Relaxed structures: Ca2OsBiO6

Biaxial strain was applied to Ca2OsBiO6 in the (0001) plane. Positive strain is tensile. Indices refer to the conventional cell of the ordered crystal (R-3). The atoms and the rest of the lattice relaxed, so that the only stress is the imposed one.

Ca2OsBiO6 (R-3), spin-polarized, relaxed in HSE06 (VASP) (doubtful: two programs disagree under PBEsol):
{"group": "R-3", "cell": {"a": 5.855, "c": 13.91}, "sites": [["Bi", "3a", 0, 0, 0], ["Ca", "6c", 0, 0, 0.276], ["O", "18f", 0.0331, 0.2871, 0.5837], ["Os", "3b", 0, 0, 0.5]]}

Ca2OsBiO6 (R-3), spin-polarized, relaxed in PBEsol (GPAW) (doubtful: two programs disagree under PBEsol):
{"group": "R-3", "cell": {"a": 5.854, "c": 13.726}, "sites": [["Bi", "3a", 0, 0, 0], ["Ca", "6c", 0, 0, 0.276], ["O", "18f", 0.0291, 0.2845, 0.5839], ["Os", "3b", 0, 0, 0.5]]}

Ca2OsBiO6 (R-3), -1% biaxial strain in the (0001) plane, spin-polarized, relaxed in HSE06 (VASP):
{"group": "R-3", "cell": {"a": 5.797, "c": 14.044}, "sites": [["Bi", "3a", 0, 0, 0], ["Ca", "6c", 0, 0, 0.2765], ["O", "18f", 0.0331, 0.288, 0.5834], ["Os", "3b", 0, 0, 0.5]]}

Ca2OsBiO6 (R-3), -1% biaxial strain in the (0001) plane, spin-polarized, relaxed in PBEsol (VASP):
{"group": "R-3", "cell": {"a": 5.803, "c": 13.935}, "sites": [["Bi", "3a", 0, 0, 0], ["Ca", "6c", 0, 0, 0.2773], ["O", "18f", 0.0288, 0.2866, 0.5839], ["Os", "3b", 0, 0, 0.5]]}

Ca2OsBiO6 (R-3), -1% biaxial strain in the (0001) plane, spin-polarized, relaxed in r2SCAN (VASP):
{"group": "R-3", "cell": {"a": 5.824, "c": 14.002}, "sites": [["Bi", "3a", 0, 0, 0], ["Ca", "6c", 0, 0, 0.2759], ["O", "18f", 0.0319, 0.2877, 0.5837], ["Os", "3b", 0, 0, 0.5]]}

Ca2OsBiO6 (R-3), -2% biaxial strain in the (0001) plane, spin-polarized, relaxed in HSE06 (VASP):
{"group": "R-3", "cell": {"a": 5.738, "c": 14.19}, "sites": [["Bi", "3a", 0, 0, 0], ["Ca", "6c", 0, 0, 0.277], ["O", "18f", 0.0333, 0.289, 0.583], ["Os", "3b", 0, 0, 0.5]]}

Ca2OsBiO6 (R-3), -2% biaxial strain in the (0001) plane, spin-polarized, relaxed in PBEsol (VASP):
{"group": "R-3", "cell": {"a": 5.745, "c": 14.096}, "sites": [["Bi", "3a", 0, 0, 0], ["Ca", "6c", 0, 0, 0.2781], ["O", "18f", 0.0292, 0.2876, 0.5836], ["Os", "3b", 0, 0, 0.5]]}

Ca2OsBiO6 (R-3), -2% biaxial strain in the (0001) plane, spin-polarized, relaxed in r2SCAN (VASP):
{"group": "R-3", "cell": {"a": 5.766, "c": 14.155}, "sites": [["Bi", "3a", 0, 0, 0], ["Ca", "6c", 0, 0, 0.2767], ["O", "18f", 0.0323, 0.2887, 0.5834], ["Os", "3b", 0, 0, 0.5]]}

Ca2OsBiO6 (R-3), -3% biaxial strain in the (0001) plane, spin-polarized, relaxed in HSE06 (VASP) (doubtful: two programs disagree under PBEsol):
{"group": "R-3", "cell": {"a": 5.68, "c": 14.345}, "sites": [["Bi", "3a", 0, 0, 0], ["Ca", "6c", 0, 0, 0.2777], ["O", "18f", 0.0338, 0.2901, 0.5827], ["Os", "3b", 0, 0, 0.5]]}

Ca2OsBiO6 (R-3), -3% biaxial strain in the (0001) plane, spin-polarized, relaxed in PBEsol (VASP) (doubtful: two programs disagree under PBEsol):
{"group": "R-3", "cell": {"a": 5.686, "c": 14.268}, "sites": [["Bi", "3a", 0, 0, 0], ["Ca", "6c", 0, 0, 0.2791], ["O", "18f", 0.0296, 0.741, 0.5832], ["Os", "3b", 0, 0, 0.5]]}

Ca2OsBiO6 (R-3), -3% biaxial strain in the (0001) plane, spin-polarized, relaxed in r2SCAN (VASP) (doubtful: two programs disagree under PBEsol):
{"group": "R-3", "cell": {"a": 5.707, "c": 14.318}, "sites": [["Bi", "3a", 0, 0, 0], ["Ca", "6c", 0, 0, 0.2775], ["O", "18f", 0.0328, 0.743, 0.583], ["Os", "3b", 0, 0, 0.5]]}

Ca2OsBiO6 (R-3), -3% biaxial strain in the (0001) plane, other dimensions held, spin-polarized, relaxed in HSE06 (VASP):
{"group": "R-3", "cell": {"a": 5.68, "c": 13.91}, "sites": [["Bi", "3a", 0, 0, 0], ["Ca", "6c", 0, 0, 0.2743], ["O", "18f", 0.0331, 0.2912, 0.583], ["Os", "3b", 0, 0, 0.5]]}

Ca2OsBiO6 (R-3), -3% biaxial strain in the (0001) plane, other dimensions held, spin-polarized, relaxed in PBEsol (VASP):
{"group": "R-3", "cell": {"a": 5.686, "c": 13.784}, "sites": [["Bi", "3a", 0, 0, 0], ["Ca", "6c", 0, 0, 0.2751], ["O", "18f", 0.0292, 0.29, 0.5836], ["Os", "3b", 0, 0, 0.5]]}

Ca2OsBiO6 (R-3), -3% biaxial strain in the (0001) plane, other dimensions held, spin-polarized, relaxed in r2SCAN (VASP):
{"group": "R-3", "cell": {"a": 5.707, "c": 13.86}, "sites": [["Bi", "3a", 0, 0, 0], ["Ca", "6c", 0, 0, 0.2737], ["O", "18f", 0.0322, 0.2909, 0.5833], ["Os", "3b", 0, 0, 0.5]]}
